Relaxed structures: P213 PtAl(100) on P-62m TaN(10-11)

5 cells of PtAl(100) on 4 of TaN(10-11), with [02-1] along [1-210]; the film is strained by −1.7% and −4.6% in the plane and +3.3% along its normal. The learned potential PET-MAD placed the film on the substrate, for up to three pairs of terminations. DFT then relaxed up to 6 Å on each side of the interface, with the rest of the substrate held and the rest of the film rigid, and the same atoms of each slab alone.

The interface (50 Al, 60 N, 50 Pt and 60 Ta atoms), relaxed in r2SCAN+rVV10:
220
Lattice="-10.3855 0 0 0 -10.7074 0 0 0 38.4" pbc="T T F"
N -9.414 -5.996 7.187
N -4.221 -5.996 7.187
N -6.817 -0.642 7.187
N -1.625 -0.642 7.187
Ta -10.346 -7.636 7.786
Ta -5.154 -7.636 7.786
Ta -7.75 -2.282 7.786
Ta -2.557 -2.282 7.786
N -9.786 -9.692 7.973
N -4.593 -9.692 7.973
N -7.19 -4.338 7.973
N -1.997 -4.338 7.973
Ta -7.794 -9.867 8.067
Ta -2.601 -9.867 8.067
Ta -5.198 -4.513 8.067
Ta -0.005 -4.513 8.067
Ta -7.765 -6.345 8.442
Ta -2.573 -6.345 8.442
Ta -10.362 -0.991 8.442
Ta -5.169 -0.991 8.442
N -6.8 -8.31 8.987
N -1.608 -8.31 8.987
N -9.397 -2.956 8.987
N -4.204 -2.956 8.987
N -9.374 -7.46 9.56
N -4.182 -7.46 9.56
N -6.778 -2.107 9.56
N -1.585 -2.107 9.56
Ta -5.195 -9.29 10.09
Ta -0.003 -9.29 10.09
Ta -7.792 -3.936 10.09
Ta -2.599 -3.936 10.09
N -7.23 -5.98 10.489
Ta -5.204 -5.955 10.482
N -2.037 -5.98 10.489
Ta -0.011 -5.955 10.482
N -9.826 -0.626 10.489
Ta -7.8 -0.601 10.482
N -4.633 -0.626 10.489
Ta -2.607 -0.601 10.482
Ta -7.785 -8.028 10.888
Ta -2.593 -8.028 10.888
Ta -10.382 -2.675 10.888
Ta -5.189 -2.675 10.888
N -6.774 -9.855 11.449
N -1.582 -9.855 11.449
N -9.371 -4.501 11.449
N -4.178 -4.501 11.449
N -9.372 -9.025 11.982
N -4.179 -9.025 11.982
N -6.776 -3.671 11.982
N -1.583 -3.671 11.982
Ta -7.789 -5.508 12.532
Ta -2.596 -5.508 12.532
Ta -5.193 -0.154 12.532
Ta 0 -0.154 12.532
N -7.232 -7.555 12.939
Ta -5.193 -7.555 12.939
N -2.039 -7.555 12.939
Ta 0 -7.555 12.939
N -9.829 -2.201 12.939
Ta -7.789 -2.201 12.939
N -4.636 -2.201 12.939
Ta -2.596 -2.201 12.939
Ta -2.599 -9.601 13.335
Ta -5.201 -4.24 13.331
Ta -7.795 -9.596 13.352
Ta -10.384 -4.254 13.364
N -9.371 -6.083 13.911
N -4.171 -6.07 13.871
N -6.776 -0.716 13.886
N -1.565 -0.725 13.879
N -9.365 -10.613 14.427
N -4.188 -10.595 14.402
N -1.567 -5.263 14.424
N -6.795 -5.247 14.419
Ta -7.803 -7.084 15.009
Ta -2.587 -7.086 14.975
Ta -10.358 -1.742 15.003
Ta -5.204 -1.717 14.96
N -4.625 -3.757 15.331
Ta -2.575 -3.754 15.331
N -7.219 -9.128 15.39
Ta -5.186 -9.098 15.369
N -2.048 -9.133 15.357
Ta -0.005 -9.14 15.381
N -9.824 -3.794 15.416
Ta -7.798 -3.769 15.404
Ta -5.196 -5.804 15.736
Ta -2.606 -0.474 15.741
Ta -10.383 -5.86 15.849
Ta -7.768 -0.476 15.8
N -4.157 -7.612 16.284
N -6.758 -2.286 16.326
N -1.549 -2.284 16.287
N -9.361 -7.695 16.383
N -4.205 -1.412 16.81
N -1.587 -6.858 16.881
N -6.817 -6.766 16.88
N -9.354 -1.494 16.948
Ta -2.599 -8.714 17.425
Ta -5.143 -3.319 17.364
Ta -7.75 -8.727 17.455
Ta -10.365 -3.376 17.503
N -4.609 -5.308 17.677
N -2.142 -0.024 17.703
Ta -2.604 -5.288 17.762
N -7.123 -0.007 17.764
Ta -0.147 -0.04 17.777
Ta -5.116 -10.584 17.877
N -9.868 -5.459 17.908
Ta -7.836 -5.275 17.92
Ta -5.186 -7.258 18.132
Ta -2.633 -2.105 18.129
Ta -0.042 -7.581 18.303
Ta -7.696 -2.006 18.277
N -9.403 -9.333 18.601
N -6.673 -3.758 18.576
N -1.643 -3.785 18.579
N -4.159 -8.954 18.689
Al -0.206 -5.4 20.04
Pt -4.678 -1.526 20.044
Pt -6.914 -7.816 20.087
Pt -9.039 -3.543 20.232
Al -8.475 -9.721 20.262
Pt -2.667 -6 20.293
Al -6.324 -3.503 20.381
Pt -0.598 -10.017 20.485
Al -4.294 -7.962 20.472
Al -2.22 -1.173 20.638
Pt -7.469 -1.266 21.009
Al -7.953 -5.72 21.134
Al -5.92 -10.076 21.189
Pt -9.613 -7.529 21.204
Pt -5.369 -5.671 21.243
Al -3.781 -3.724 21.219
Al -9.988 -1.489 21.202
Al -1.704 -8 21.322
Pt -1.325 -3.445 21.352
Pt -3.413 -9.934 21.53
Al -7.676 -8.262 22.742
Pt -7.23 -3.805 22.74
Pt -9.255 -10.225 22.773
Pt -1.028 -5.972 22.798
Al -9.719 -4.039 22.773
Al -5.593 -1.861 22.751
Al -1.378 -10.48 22.929
Pt -5.222 -8.125 22.869
Al -3.516 -6.193 22.872
Pt -3.13 -1.739 22.911
Pt -8.701 -6.151 23.745
Al -8.235 -1.688 23.737
Pt -6.625 -10.473 23.763
Pt -2.438 -8.325 23.835
Al -10.307 -8.097 23.764
Al -6.199 -5.957 23.765
Pt -4.554 -4.047 23.801
Al -2.018 -3.838 23.806
Pt -0.339 -1.907 23.786
Al -4.133 -10.254 23.888
Al -8.559 -9.866 25.322
Pt -6.917 -7.941 25.327
Al -4.43 -7.716 25.349
Pt -2.738 -5.802 25.347
Al -0.253 -5.587 25.325
Pt -8.969 -3.661 25.328
Al -6.503 -3.446 25.326
Pt -4.838 -1.537 25.344
Pt -0.648 -10.078 25.368
Al -2.325 -1.303 25.358
Al -5.875 -10.086 26.301
Pt -3.369 -9.85 26.298
Al -1.72 -7.944 26.301
Pt -9.6 -7.708 26.298
Al -7.952 -5.803 26.301
Pt -5.446 -5.567 26.298
Al -3.797 -3.662 26.301
Pt -1.292 -3.425 26.298
Al -10.029 -1.52 26.301
Pt -7.523 -1.284 26.298
Pt -9.322 -10.249 27.836
Pt -5.168 -8.108 27.836
Pt -1.013 -5.967 27.836
Pt -7.245 -3.825 27.836
Pt -3.09 -1.684 27.836
Al -1.425 -10.459 27.851
Al -7.656 -8.317 27.851
Al -3.502 -6.176 27.851
Al -9.734 -4.035 27.851
Al -5.579 -1.893 27.851
Pt -6.636 -10.481 28.745
Pt -2.482 -8.339 28.745
Pt -8.713 -6.198 28.745
Pt -4.559 -4.056 28.745
Pt -0.405 -1.915 28.745
Al -4.123 -10.27 28.831
Al -10.355 -8.129 28.831
Al -6.2 -5.987 28.831
Al -2.046 -3.846 28.831
Al -8.277 -1.704 28.831
Pt -0.7 -10.12 30.337
Pt -6.932 -7.978 30.337
Pt -2.777 -5.837 30.337
Pt -9.009 -3.695 30.337
Pt -4.854 -1.554 30.337
Al -8.596 -9.904 30.46
Al -4.442 -7.762 30.46
Al -0.287 -5.621 30.46
Al -6.519 -3.479 30.46
Al -2.365 -1.338 30.46
Pt -3.399 -9.849 31.241
Pt -9.631 -7.707 31.241
Pt -5.476 -5.566 31.241
Pt -1.322 -3.424 31.241
Pt -7.553 -1.283 31.241
Al -5.874 -10.084 31.273
Al -1.72 -7.942 31.273
Al -7.952 -5.801 31.273
Al -3.797 -3.659 31.273
Al -10.029 -1.518 31.273

The strained slab of P213 PtAl(100) alone (50 Al and 50 Pt atoms), relaxed in r2SCAN+rVV10:
100
Lattice="-10.3855 0 0 0 -10.7074 0 0 0 24" pbc="T T F"
Pt -0.613 -10.11 6.608
Al -8.494 -9.835 6.563
Pt -6.844 -7.969 6.608
Al -4.339 -7.693 6.563
Pt -2.69 -5.827 6.609
Al -0.185 -5.552 6.563
Pt -8.921 -3.686 6.608
Al -6.417 -3.41 6.563
Pt -4.767 -1.545 6.608
Al -2.262 -1.269 6.563
Al -5.838 -10.089 7.368
Al -1.684 -7.947 7.368
Al -7.915 -5.806 7.368
Al -3.761 -3.664 7.368
Al -9.992 -1.523 7.368
Pt -3.347 -9.838 7.468
Pt -9.579 -7.696 7.468
Pt -5.425 -5.555 7.468
Pt -1.27 -3.413 7.468
Pt -7.502 -1.272 7.468
Al -1.372 -10.451 9.016
Al -7.603 -8.31 9.016
Al -3.449 -6.169 9.017
Al -9.681 -4.027 9.016
Al -5.526 -1.886 9.016
Pt -9.257 -10.243 9.064
Pt -5.102 -8.102 9.064
Pt -0.948 -5.96 9.064
Pt -7.179 -3.819 9.064
Pt -3.025 -1.677 9.064
Pt -6.548 -10.456 9.958
Al -4.048 -10.243 9.975
Pt -2.394 -8.315 9.958
Al -10.279 -8.102 9.975
Pt -8.625 -6.173 9.958
Al -6.125 -5.96 9.975
Pt -4.471 -4.032 9.958
Al -1.97 -3.819 9.975
Pt -0.317 -1.89 9.958
Al -8.202 -1.677 9.975
Pt -0.613 -10.076 11.532
Al -8.508 -9.853 11.534
Pt -6.844 -7.935 11.532
Al -4.354 -7.711 11.534
Pt -2.69 -5.793 11.532
Al -0.199 -5.57 11.534
Pt -8.921 -3.652 11.532
Al -6.431 -3.428 11.534
Pt -4.767 -1.51 11.532
Al -2.276 -1.287 11.534
Al -5.819 -10.072 12.483
Pt -3.314 -9.836 12.48
Al -1.665 -7.931 12.483
Pt -9.545 -7.694 12.48
Al -7.896 -5.789 12.483
Pt -5.391 -5.553 12.48
Al -3.742 -3.647 12.483
Pt -1.236 -3.411 12.48
Al -9.973 -1.506 12.483
Pt -7.468 -1.27 12.48
Al -1.37 -10.445 14.033
Pt -9.266 -10.236 14.018
Al -7.601 -8.303 14.033
Pt -5.112 -8.094 14.018
Al -3.447 -6.162 14.033
Pt -0.958 -5.953 14.018
Al -9.678 -4.021 14.033
Pt -7.189 -3.811 14.018
Al -5.524 -1.879 14.033
Pt -3.035 -1.67 14.018
Pt -6.581 -10.467 14.927
Pt -2.427 -8.325 14.927
Pt -8.658 -6.184 14.927
Pt -4.504 -4.043 14.927
Pt -0.35 -1.901 14.927
Al -4.068 -10.256 15.013
Al -10.299 -8.115 15.013
Al -6.145 -5.973 15.013
Al -1.991 -3.832 15.013
Al -8.222 -1.69 15.013
Pt -0.645 -10.106 16.519
Pt -6.876 -7.964 16.519
Pt -2.722 -5.823 16.519
Pt -8.953 -3.681 16.519
Pt -4.799 -1.54 16.519
Al -8.54 -9.89 16.642
Al -4.386 -7.748 16.642
Al -0.232 -5.607 16.642
Al -6.463 -3.465 16.642
Al -2.309 -1.324 16.642
Pt -3.344 -9.835 17.423
Pt -9.575 -7.693 17.423
Pt -5.421 -5.552 17.423
Pt -1.267 -3.41 17.423
Pt -7.498 -1.269 17.423
Al -5.819 -10.07 17.455
Al -1.665 -7.928 17.455
Al -7.896 -5.787 17.455
Al -3.742 -3.646 17.455
Al -9.973 -1.504 17.455
